Relaxed surfaces of MnRhPdGa (P21/m)

Miller indices refer to the conventional cell with roughly a = 4.4 Å, b = 5.8 Å, c = 8.8 Å, beta = 97.8°. A slab's termination, or an adsorbate's site, needn't be the most stable one. Unless it was free, the lattice is the bulk crystal's, which may come from another functional.

A (001) slab (16 Ga, 16 Mn, 16 Pd and 16 Rh atoms), relaxed in r2SCAN:
64
Lattice="5.8518 0 0 0 8.8176 0 0 0 29.6788" pbc="T T F"
Mn 4.389 2.567 7.11
Mn 4.389 6.976 7.11
Ga 1.463 2.563 7.222
Ga 1.463 6.972 7.222
Pd 0.025 0.369 7.302
Pd 2.901 0.369 7.302
Pd 0.025 4.778 7.302
Pd 2.901 4.778 7.302
Mn 1.463 0.502 9.43
Ga 4.389 0.503 9.432
Rh 2.941 2.689 9.357
Rh 5.836 2.689 9.357
Mn 1.463 4.911 9.43
Ga 4.389 4.912 9.432
Rh 2.941 7.098 9.357
Rh 5.836 7.098 9.357
Ga 1.463 2.858 11.466
Mn 4.389 2.874 11.525
Ga 1.463 7.267 11.466
Mn 4.389 7.283 11.525
Rh 2.927 0.661 11.579
Rh 5.851 0.661 11.579
Rh 2.927 5.07 11.579
Rh 5.851 5.07 11.579
Mn 1.463 0.937 13.714
Ga 4.389 0.928 13.674
Mn 1.463 5.346 13.714
Ga 4.389 5.337 13.674
Pd 0.005 3.134 13.753
Pd 2.921 3.134 13.753
Pd 0.005 7.543 13.753
Pd 2.921 7.543 13.753
Pd 2.931 1.275 15.925
Pd 5.847 1.275 15.925
Pd 2.931 5.683 15.925
Pd 5.847 5.683 15.925
Ga 1.463 3.481 16.005
Mn 4.389 3.472 15.964
Ga 1.463 7.89 16.005
Mn 4.389 7.88 15.964
Rh 0.001 3.748 18.1
Rh 2.925 3.748 18.1
Rh 0.001 8.157 18.1
Rh 2.925 8.157 18.1
Mn 1.463 1.535 18.154
Ga 4.389 1.55 18.213
Mn 1.463 5.944 18.154
Ga 4.389 5.959 18.213
Ga 1.463 3.906 20.247
Mn 4.389 3.907 20.249
Ga 1.463 8.315 20.247
Mn 4.389 8.316 20.249
Rh 0.016 1.719 20.322
Rh 2.91 1.719 20.322
Rh 0.016 6.128 20.322
Rh 2.91 6.128 20.322
Pd 2.951 4.039 22.376
Pd 5.827 4.039 22.376
Pd 2.951 8.448 22.376
Pd 5.827 8.448 22.376
Ga 4.389 1.846 22.457
Ga 4.389 6.254 22.457
Mn 1.463 1.842 22.568
Mn 1.463 6.251 22.568

A (100) slab (16 Ga, 16 Mn, 16 Pd and 16 Rh atoms), relaxed in r2SCAN:
64
Lattice="5.8518 0 0 0 8.8238 0 0 0 29.692" pbc="T T F"
Mn 4.389 6.475 6.971
Mn 4.389 2.181 7.143
Ga 1.463 6.438 7.068
Ga 1.463 2.23 7.245
Pd 0.028 8.721 7.202
Pd 2.897 8.721 7.202
Rh 0.004 4.345 7.414
Rh 2.922 4.345 7.414
Mn 1.463 8.634 9.325
Ga 4.389 8.687 9.294
Rh 0 1.976 9.386
Rh 2.926 1.976 9.386
Pd 2.946 6.446 9.359
Pd 5.832 6.446 9.359
Ga 4.389 4.121 9.467
Mn 1.463 4.174 9.464
Ga 1.463 1.813 11.538
Ga 1.463 6.099 11.547
Pd 2.928 8.371 11.508
Pd 5.849 8.371 11.508
Mn 4.389 1.783 11.569
Rh 2.93 3.966 11.635
Rh 5.848 3.966 11.635
Mn 4.389 6.127 11.565
Rh 0.013 1.47 13.727
Rh 2.913 1.47 13.727
Mn 1.463 8.126 13.715
Ga 4.389 8.18 13.714
Ga 4.389 3.616 13.796
Mn 1.463 3.658 13.794
Pd 2.929 5.901 13.786
Pd 5.849 5.901 13.786
Mn 4.389 1.219 15.9
Ga 1.463 1.261 15.898
Pd 0.003 7.8 15.908
Pd 2.923 7.8 15.908
Rh 2.939 3.407 15.967
Rh 5.839 3.407 15.967
Ga 1.463 5.52 15.979
Mn 4.389 5.574 15.978
Rh 0.004 0.91 18.058
Rh 2.922 0.91 18.058
Mn 1.463 3.093 18.125
Mn 1.463 7.573 18.128
Ga 4.389 7.601 18.147
Ga 4.389 3.063 18.156
Pd 0.003 5.328 18.186
Pd 2.923 5.328 18.186
Mn 4.389 0.701 20.23
Ga 1.463 0.755 20.226
Rh 0 2.899 20.308
Rh 2.926 2.899 20.308
Pd 0.02 7.254 20.335
Pd 2.906 7.254 20.335
Ga 1.463 5.013 20.399
Mn 4.389 5.065 20.369
Rh 2.929 0.531 22.279
Rh 5.848 0.531 22.279
Ga 4.389 2.645 22.449
Pd 2.954 4.978 22.492
Pd 5.823 4.978 22.492
Mn 1.463 2.695 22.551
Ga 4.389 7.262 22.626
Mn 1.463 7.224 22.722

A (12-2) slab (24 Ga, 24 Mn, 24 Pd and 24 Rh atoms, net moment 0.1 μB), relaxed in r2SCAN:
96
Lattice="10.5828 0 0 4.1768 9.7292 0 0 0 25.4049" pbc="T T F"
Mn 11.649 5.925 7.028
Mn 8.012 3.483 7.114
Ga 6.355 5.908 7.131
Mn 4.778 8.454 7.093
Mn 4.331 1.122 7.17
Ga 9.62 1.127 7.249
Ga 2.709 3.466 7.192
Ga 10.073 8.47 7.214
Pd 3.732 5.972 7.307
Pd 9.01 6.001 7.283
Pd 7.434 8.37 7.311
Pd 12.714 8.399 7.311
Rh 1.663 1.094 7.394
Rh 6.984 1.074 7.372
Rh 10.676 3.516 7.35
Rh 5.344 3.554 7.365
Rh 3.624 2.399 9.422
Ga 6.269 2.361 9.409
Rh 8.894 2.406 9.415
Mn 11.561 2.375 9.442
Mn 4.649 4.808 9.413
Pd 7.29 4.843 9.403
Ga 9.935 4.777 9.357
Pd 12.572 4.852 9.376
Pd 11.009 7.231 9.387
Pd 5.712 7.255 9.398
Mn 8.373 7.301 9.433
Ga 13.669 7.322 9.435
Rh 9.412 9.688 9.436
Rh 14.716 9.66 9.415
Ga 2.615 0.008 9.467
Mn 12.075 9.711 9.46
Ga 9.876 1.246 11.54
Ga 2.975 3.673 11.534
Rh 1.95 1.307 11.632
Mn 4.593 1.284 11.604
Rh 7.231 1.319 11.612
Pd 5.633 3.749 11.618
Mn 8.28 3.701 11.577
Pd 10.917 3.754 11.616
Pd 9.365 6.139 11.596
Pd 4.066 6.158 11.622
Ga 6.717 6.231 11.618
Mn 12.005 6.192 11.612
Mn 5.111 8.622 11.628
Rh 7.757 8.594 11.614
Ga 10.405 8.642 11.615
Rh 13.054 8.571 11.621
Rh 0.286 0.235 13.784
Ga 2.934 0.163 13.79
Rh 5.583 0.211 13.791
Mn 8.229 0.183 13.777
Mn 1.335 2.614 13.793
Ga 6.623 2.575 13.786
Pd 9.274 2.647 13.783
Pd 3.975 2.666 13.809
Pd 2.423 5.052 13.789
Mn 5.06 5.105 13.828
Pd 7.707 5.057 13.787
Rh 6.109 7.486 13.793
Mn 8.747 7.522 13.801
Rh 11.39 7.499 13.773
Ga 10.365 5.132 13.871
Ga 3.464 7.559 13.865
Mn 5.442 8.824 15.945
Ga 10.725 8.798 15.938
Mn 4.967 1.505 15.972
Ga 10.254 1.484 15.97
Pd 2.331 1.575 16.018
Pd 7.628 1.551 16.007
Ga 3.405 4.028 16.048
Pd 6.05 3.963 16.002
Mn 8.691 3.998 15.992
Pd 11.35 3.953 16.029
Rh 4.446 6.4 15.989
Ga 7.071 6.445 15.996
Rh 9.715 6.407 15.983
Mn 12.361 6.43 15.963
Rh 8.105 8.847 15.969
Rh 13.384 8.875 15.99
Rh 7.996 5.251 18.04
Rh 6.356 7.732 18.033
Rh 11.677 7.712 18.011
Pd 0.626 0.407 18.094
Pd 5.906 0.436 18.094
Pd 4.33 2.805 18.121
Pd 9.608 2.834 18.098
Rh 2.664 5.289 18.055
Ga 3.267 0.336 18.191
Ga 10.631 5.34 18.212
Ga 3.72 7.679 18.156
Mn 9.009 7.683 18.234
Mn 8.562 0.352 18.312
Ga 6.985 2.898 18.274
Mn 5.328 5.323 18.291
Mn 1.691 2.881 18.377
